Relaxed surfaces of NiPtSi2 (P21/m)

Miller indices refer to the conventional cell with roughly a = 5.3 Å, b = 3.5 Å, c = 5.9 Å, beta = 90.5°. A slab's termination, or an adsorbate's site, needn't be the most stable one. Unless it was free, the lattice is the bulk crystal's, which may come from another functional.

A (11-1) slab (8 Ni, 8 Pt and 16 Si atoms), relaxed in r2SCAN:
32
Lattice="6.3434 0 0 -1.9458 6.5348 0 0 0 24.3895" pbc="T T F"
Ni 4.52 4.906 7.789
Si 2.38 4.422 7.91
Si 0.11 0.528 8.079
Si 4.132 1.246 8.306
Pt 0.576 5.981 8.284
Pt 1.755 2.197 8.412
Si -0.137 3.658 8.599
Ni 3.959 3.242 9.52
Ni 2.93 5.898 9.752
Si 0.706 5.592 10.594
Pt 0.761 0.58 10.744
Si 4.661 1.415 10.852
Si 2.251 2.497 10.87
Pt -0.172 3.34 11.055
Si 4.3 4.869 11.24
Ni 2.049 4.511 12.068
Ni 2.963 0.654 12.322
Si 0.712 0.296 13.149
Pt 5.184 1.824 13.334
Si 2.762 2.667 13.519
Si 0.352 3.75 13.537
Pt 4.251 4.584 13.646
Si 2.361 6.107 13.795
Ni 0.137 5.801 14.638
Ni 1.053 1.922 14.87
Si 5.149 1.506 15.79
Pt 3.257 2.967 15.977
Si 0.881 3.918 16.084
Pt 2.491 5.718 16.106
Si 4.902 4.636 16.311
Si 2.632 0.743 16.479
Ni 0.493 0.259 16.601

A (211) slab (12 Ni, 12 Pt and 24 Si atoms), relaxed in r2SCAN:
48
Lattice="6.8183 0 0 3.2739 8.0117 0 0 0 25.1781" pbc="T T F"
Si 9.324 6.517 7.243
Si 5.902 3.379 7.543
Si 5.795 6.012 7.581
Pt 2.306 0.485 7.675
Ni 3.823 4.702 7.681
Pt 6.177 0.83 7.778
Ni 7.867 4.879 7.885
Si 2.482 2.865 8.028
Si 4.202 0.677 8.992
Pt 7.327 2.797 9.518
Si 0.844 0.259 9.572
Si 4.197 5.662 9.634
Ni 8.966 6.823 9.589
Pt 4.445 2.978 9.68
Ni 6.175 6.989 9.838
Si 7.583 5.107 10.156
Si 2.453 2.933 11.004
Ni 3.92 1.021 11.445
Pt 5.577 5.013 11.538
Si 5.868 2.465 11.594
Si 9.238 7.868 11.6
Ni 1.094 1.262 11.741
Pt 2.697 5.239 11.7
Si 5.825 7.362 12.136
Si 7.516 5.146 13.042
Ni 2.155 3.235 13.437
Pt 3.825 7.27 13.478
Si 4.199 2.031 13.584
Si 4.102 4.641 13.578
Pt 7.764 7.496 13.64
Ni 6.146 3.475 13.733
Si 0.796 1.564 14.174
Si 5.758 7.402 15.022
Ni 7.165 5.52 15.34
Pt 5.622 1.518 15.498
Si 9.144 6.847 15.544
Si 2.405 4.238 15.606
Ni 4.375 5.686 15.589
Pt 2.74 1.699 15.66
Si 5.864 3.82 16.186
Si 0.767 1.632 17.15
Ni 5.474 7.63 17.294
Pt 3.89 3.667 17.4
Pt 7.761 4.012 17.503
Ni 9.518 7.806 17.497
Si 4.165 1.118 17.635
Si 7.545 6.497 17.597
Si 4.017 5.992 17.935

A (011) slab (8 Ni, 8 Pt and 16 Si atoms), relaxed in r2SCAN:
32
Lattice="5.298 0 0 -0.0327 6.8183 0 0 0 25.2025" pbc="T T F"
Si 0.829 0.702 7.2
Si 1.598 4.113 7.275
Pt 2.617 2.114 8.078
Ni 5.265 5.487 8.123
Pt 2.562 6.105 8.21
Ni 0.035 2.742 8.38
Si 4.4 0.696 8.998
Si 3.659 4.117 9.027
Si 0.881 5.912 10.124
Si 1.541 2.512 10.159
Pt 2.655 0.531 10.996
Ni 5.243 3.914 10.965
Ni 0.005 1.067 11.236
Pt 2.618 4.448 11.24
Si 3.724 2.464 12.082
Si 4.408 5.873 12.083
Si 1.542 0.785 13.12
Si 0.825 4.194 13.119
Ni 5.261 2.181 13.966
Pt 2.614 5.619 13.963
Pt 2.611 2.717 14.207
Ni -0.01 6.153 14.238
Si 3.724 0.736 15.043
Si 4.352 4.155 15.079
Si 0.865 2.553 16.204
Si 1.574 5.95 16.175
Ni 5.23 0.506 16.823
Pt 2.67 3.961 16.992
Pt 2.648 1.134 17.125
Ni 5.266 4.58 17.079
Si 3.634 5.954 17.927
Si 4.437 2.546 18.002

A (012) slab (10 Ni, 10 Pt and 20 Si atoms), relaxed in r2SCAN:
40
Lattice="5.298 0 0 -0.0327 9.1104 0 0 0 25.0433" pbc="T T F"
Si 1.607 7.305 7.313
Pt 2.731 5.222 7.557
Ni 0.066 5.81 7.931
Si 4.579 3.619 7.969
Si 0.773 1.711 8.271
Ni -0.017 8.542 8.409
Pt 2.558 9.043 8.655
Si 3.709 6.931 8.896
Pt 2.673 2.747 9.409
Si 1.415 4.785 9.42
Si 4.378 0.904 9.971
Ni 0.013 3.04 10.201
Si 0.865 8.111 10.449
Ni 5.233 5.94 10.659
Pt 2.609 6.35 11.026
Si 3.674 4.182 11.197
Si 1.624 2.23 11.61
Pt 2.652 0.052 11.739
Ni 0.001 0.534 12.145
Si 4.399 7.433 12.299
Si 0.834 5.444 12.744
Ni 5.265 3.233 12.898
Pt 2.613 3.715 13.304
Si 3.641 1.537 13.433
Si 1.559 8.695 13.846
Pt 2.623 6.528 14.017
Ni -0.001 6.937 14.385
Si 4.368 4.766 14.594
Ni 5.253 0.727 14.842
Si 0.888 2.863 15.072
Pt 2.592 1.02 15.635
Si 3.818 8.092 15.623
Si 1.524 5.946 16.148
Pt 2.675 3.834 16.388
Ni 5.249 4.335 16.634
Si 4.492 2.056 16.773
Si 0.687 0.148 17.074
Ni 5.167 7.068 17.112
Pt 2.501 7.655 17.487
Si 3.625 5.573 17.73

A (210) slab (10 Ni, 10 Pt and 20 Si atoms), relaxed in r2SCAN:
40
Lattice="5.8583 0 0 0.0296 8.7606 0 0 0 24.4666" pbc="T T F"
Si 5.171 0.576 7.218
Si 3.726 4.771 7.462
Pt 4.765 6.929 7.607
Ni 4.072 2.581 7.684
Pt 1.122 8.319 8.559
Si 2.377 1.556 8.654
Ni 1.969 3.946 8.681
Si 0.689 5.864 8.774
Si 5.493 3.54 9.09
Si 3.349 7.727 9.261
Pt 4.645 0.926 9.689
Ni 4.116 5.425 9.737
Pt 1.145 2.329 10.653
Ni 1.884 6.711 10.72
Si 2.48 4.358 10.877
Si 0.549 8.623 10.981
Si 5.503 6.197 11.337
Si 3.35 1.691 11.489
Pt 4.697 3.696 11.684
Ni 4.114 8.037 11.686
Ni 1.774 0.724 12.781
Pt 1.191 5.064 12.783
Si 2.538 7.069 12.978
Si 0.385 2.564 13.129
Si 5.339 0.138 13.485
Si 3.408 4.402 13.589
Ni 4.004 2.049 13.746
Pt 4.743 6.432 13.814
Ni 1.772 3.336 14.73
Pt 1.243 7.834 14.778
Si 2.539 1.034 15.206
Si 0.395 5.221 15.376
Si 5.199 2.896 15.693
Ni 3.919 4.815 15.785
Si 3.51 7.204 15.813
Pt 4.766 0.441 15.907
Ni 1.816 6.179 16.782
Pt 1.123 1.832 16.86
Si 2.162 3.99 17.005
Si 0.716 8.184 17.249

A (21-1) slab (12 Ni, 12 Pt and 24 Si atoms), relaxed in r2SCAN:
48
Lattice="6.8183 0 0 -3.2231 7.989 0 0 0 25.5358" pbc="T T F"
Si 5.064 1.582 7.272
Si 1.795 1.025 7.641
Si -1.542 6.109 7.826
Pt 0.509 7.543 7.79
Ni 2.14 3.402 7.911
Pt 3.384 7.69 7.919
Ni 4.953 3.802 8.078
Si 1.906 5.634 8.291
Si 0.178 3.72 8.956
Si 3.504 3.211 9.681
Ni 3.876 5.611 9.689
Pt 5.414 1.664 9.764
Ni -0.176 5.88 9.882
Si 3.381 0.341 9.955
Pt 1.472 1.861 9.977
Si 3.629 7.804 10.384
Si 1.874 5.911 10.992
Pt 0.339 3.903 11.649
Si -1.56 5.443 11.634
Ni -1.219 7.829 11.711
Ni 4.848 0.114 11.844
Pt 3.242 4.109 11.909
Si 5.155 2.565 11.96
Si 1.742 2.078 12.482
Si 0.042 0.166 13.054
Pt 2.138 6.124 13.627
Si 0.225 7.668 13.576
Ni 3.755 2.13 13.692
Ni -0.219 2.403 13.825
Si 0.122 4.79 13.902
Pt -1.777 6.329 13.887
Si 3.506 4.322 14.544
Si 1.751 2.428 15.152
Pt 0.313 0.383 15.558
Si 5.223 1.902 15.581
Ni -1.262 4.352 15.654
Pt 3.189 0.58 15.772
Ni 1.504 4.622 15.847
Si 1.876 7.022 15.855
Si -1.616 6.512 16.58
Si 3.474 4.599 17.244
Ni 0.427 6.431 17.458
Pt 1.996 2.542 17.617
Ni 3.24 6.83 17.625
Pt 4.871 2.689 17.746
Si 0.103 4.123 17.71
Si -0.01 1.219 17.895
Si 3.54 0.662 18.264

A (001) slab (12 Ni, 12 Pt and 24 Si atoms), relaxed in r2SCAN:
48
Lattice="5.298 0 0 0 6.9771 0 0 0 30.8335" pbc="T T F"
Si 4.427 4.214 7.108
Si 3.747 0.682 7.214
Pt 2.681 2.736 7.947
Pt 2.655 5.661 7.924
Ni 5.267 2.063 8.175
Ni 5.24 6.279 8.387
Si 0.942 4.173 8.746
Si 1.659 0.73 8.948
Si 3.985 2.642 10.002
Si 3.688 6.062 10.052
Ni 5.263 0.776 10.653
Ni 5.287 4.456 10.784
Pt 2.631 0.925 11.228
Pt 2.683 4.273 11.285
Si 0.844 2.608 11.907
Si 0.914 6.112 12.009
Si 4.435 0.856 12.902
Si 4.409 4.379 12.966
Pt 2.635 2.566 13.622
Pt 2.65 6.116 13.658
Ni 0.006 2.609 14.215
Ni 0.009 6.123 14.299
Si 1.55 0.875 14.947
Si 1.556 4.334 14.875
Si 3.705 2.6 15.836
Si 3.699 6.118 15.907
Ni 5.246 4.329 16.484
Ni 5.249 0.866 16.567
Pt 2.604 4.336 17.125
Pt 2.619 0.908 17.161
Si 0.846 6.073 17.816
Si 0.82 2.619 17.881
Si 4.341 4.339 18.774
Si 4.41 0.867 18.876
Pt 2.572 6.179 19.498
Pt 2.623 2.55 19.555
Ni 5.265 5.996 19.998
Ni 5.29 2.699 20.13
Si 1.567 4.39 20.731
Si 1.27 0.833 20.781
Si 3.595 2.745 21.834
Si 4.312 6.279 22.037
Ni 0.015 4.172 22.396
Ni 5.286 1.412 22.608
Pt 2.574 0.739 22.836
Pt 2.6 4.791 22.859
Si 1.508 2.793 23.569
Si 0.827 6.238 23.675

A (212) slab (14 Ni, 14 Pt and 28 Si atoms), relaxed in r2SCAN:
56
Lattice="7.9205 0 0 3.5657 8.0022 0 0 0 25.8619" pbc="T T F"
Si 4.932 1.097 7.385
Pt 6.12 3.286 7.509
Si 10.932 6.943 7.727
Ni 8.727 6.901 7.821
Si 7.999 4.691 7.896
Ni 2.348 4.802 8.153
Si 2.78 2.366 8.323
Pt 0.969 0.573 8.482
Si 4.475 4.448 8.74
Pt 6.323 6.127 8.869
Si 7.201 2.07 9.16
Ni 4.907 2.069 9.519
Si 7.842 7.786 9.731
Ni 10.132 7.898 9.853
Pt 8.83 3.576 10.055
Si 2.632 5.624 10.216
Si 4.586 7.381 10.499
Pt 2.652 1.341 10.657
Si 7.2 5.128 10.845
Ni 4.915 5.103 11.006
Ni 6.607 2.869 11.454
Si 4.321 2.84 11.596
Pt 8.794 6.669 11.809
Si 7.009 0.613 11.954
Si 8.846 2.458 12.218
Pt 2.64 4.403 12.309
Si 3.586 0.229 12.626
Ni 1.323 0.188 12.753
Ni 6.598 5.896 13.109
Si 4.334 5.854 13.236
Pt 5.281 1.681 13.553
Si 6.995 3.625 13.644
Si 8.832 5.47 13.908
Pt 10.612 7.417 14.053
Si 3.6 3.243 14.266
Ni 9.234 3.215 14.408
Ni 3.005 0.98 14.856
Si 0.721 0.955 15.017
Pt 5.268 4.742 15.205
Si 6.9 6.704 15.363
Si 5.288 0.459 15.646
Pt 7.011 2.508 15.807
Ni 9.275 6.188 16.009
Si 3.644 6.3 16.131
Ni 3.013 4.014 16.343
Si 8.64 4.014 16.701
Pt 5.163 7.959 16.993
Si 3.446 1.635 17.122
Pt 6.951 5.51 17.38
Si 5.14 3.717 17.539
Ni 5.573 1.281 17.708
Si 7.842 1.392 17.966
Ni 10.68 7.185 18.041
Si 8.475 7.143 18.135
Pt 1.8 2.797 18.353
Si 2.988 4.987 18.477

A (10-1) slab (6 Ni, 6 Pt and 12 Si atoms), relaxed in r2SCAN:
24
Lattice="3.4886 0 0 0 7.8767 0 0 0 24.4908" pbc="T T F"
Pt 2.616 2.695 7.212
Si 2.616 0.301 7.308
Ni 0.872 6.701 7.283
Si 2.616 5.081 7.684
Si 0.872 2.928 8.727
Si 0.872 7.716 9.257
Pt 0.872 5.241 9.498
Ni 2.616 1.365 9.573
Ni 0.872 2.983 11.047
Pt 2.616 6.985 11.061
Si 2.616 4.555 11.265
Si 2.616 1.47 11.799
Si 0.872 7.2 12.692
Si 0.872 4.115 13.226
Pt 0.872 1.685 13.43
Ni 2.616 5.687 13.444
Ni 0.872 7.305 14.918
Pt 2.616 3.429 14.993
Si 2.616 0.954 15.234
Si 2.616 5.742 15.764
Si 0.872 3.59 16.806
Si 0.872 0.492 17.183
Ni 2.616 1.969 17.208
Pt 0.872 5.975 17.279

A (101) slab (6 Ni, 6 Pt and 12 Si atoms), relaxed in r2SCAN:
24
Lattice="3.4886 0 0 0 7.9205 0 0 0 25.3584" pbc="T T F"
Si 0.872 5.244 7.215
Si 0.872 0.778 7.814
Pt 2.616 7.007 7.96
Ni 0.872 3.021 8.208
Ni 2.616 1.324 9.505
Si 2.616 3.598 9.596
Pt 0.872 5.296 9.638
Si 2.616 7.019 10.352
Si 0.872 0.96 11.002
Pt 2.616 2.654 11.912
Si 0.872 4.331 11.87
Ni 0.872 6.627 11.935
Pt 0.872 0.912 13.447
Ni 2.616 4.86 13.424
Si 2.616 7.155 13.489
Si 2.616 2.606 14.357
Si 0.872 4.467 15.006
Pt 2.616 6.19 15.72
Si 0.872 7.888 15.763
Ni 0.872 2.242 15.854
Ni 2.616 0.545 17.15
Pt 0.872 4.48 17.398
Si 2.616 2.788 17.544
Si 2.616 6.242 18.144

A (110) slab (8 Ni, 8 Pt and 16 Si atoms), relaxed in r2SCAN:
32
Lattice="5.8583 0 0 0.0296 6.3434 0 0 0 26.1527" pbc="T T F"
Si 2.521 0.838 7.845
Pt 4.59 1.948 8.113
Si 5.394 4.214 8.377
Ni 1.703 5.156 8.357
Si 0.238 0.342 8.929
Pt 1.178 2.618 9.364
Ni 3.985 5.916 9.44
Si 3.371 1.86 10.114
Si 2.468 4.445 10.321
Ni 1.75 0.432 10.874
Pt 4.721 3.694 10.931
Si 5.375 6.114 11.331
Si 0.495 2.16 11.855
Ni 4.051 1.466 12.341
Pt 1.187 4.607 12.359
Si 3.412 3.718 12.971
Si 2.446 0.119 13.181
Ni 1.807 2.371 13.811
Pt 4.701 5.573 13.793
Si 5.363 1.678 14.298
Si 0.513 4.066 14.822
Pt 1.137 0.143 15.221
Ni 4.108 3.405 15.279
Si 3.419 5.736 15.832
Si 2.487 1.977 16.039
Ni 1.902 4.264 16.713
Pt 4.68 1.219 16.788
Si 5.62 3.495 17.223
Ni 4.185 5.024 17.796
Si 0.494 5.966 17.776
Pt 1.268 1.889 18.04
Si 3.338 2.999 18.308

A (11-2) slab (10 Ni, 10 Pt and 20 Si atoms), relaxed in r2SCAN:
40
Lattice="6.3434 0 0 2.4791 8.2502 0 0 0 25.434" pbc="T T F"
Si 1.729 4.735 8.131
Pt 1.841 2.427 8.364
Si 6.514 0.722 8.486
Si 4.147 1.664 8.466
Ni 2.756 6.665 8.616
Pt 5.061 8.081 8.959
Ni 3.81 4.042 9.086
Si 6.914 6.596 9.174
Si 4.384 6.03 10.003
Pt 6.238 4.468 10.216
Ni 4.858 0.297 10.406
Si 2.204 3.597 10.58
Si 4.694 2.633 10.738
Pt 0.724 1.742 10.962
Ni 1.994 5.926 11.004
Si 2.622 0.26 11.29
Si 8.718 7.988 12.114
Ni 2.991 2.309 12.412
Pt 4.259 6.468 12.398
Si 6.667 5.63 12.533
Si 2.771 4.628 12.901
Pt 5.178 3.79 13.036
Ni 6.447 7.949 13.022
Si 0.72 2.27 13.32
Si 4.336 1.748 14.144
Ni 7.443 4.332 14.43
Pt 6.235 0.266 14.472
Si 4.744 7.625 14.696
Si 7.234 6.661 14.854
Ni 2.1 1.711 15.028
Pt 3.2 5.79 15.218
Si 5.053 4.228 15.431
Si 2.523 3.662 16.26
Ni 5.628 6.216 16.348
Pt 4.377 2.177 16.475
Ni 6.682 3.593 16.818
Si 0.445 1.286 16.948
Si 2.811 0.344 16.968
Pt 7.596 7.831 17.07
Si 7.709 5.523 17.303
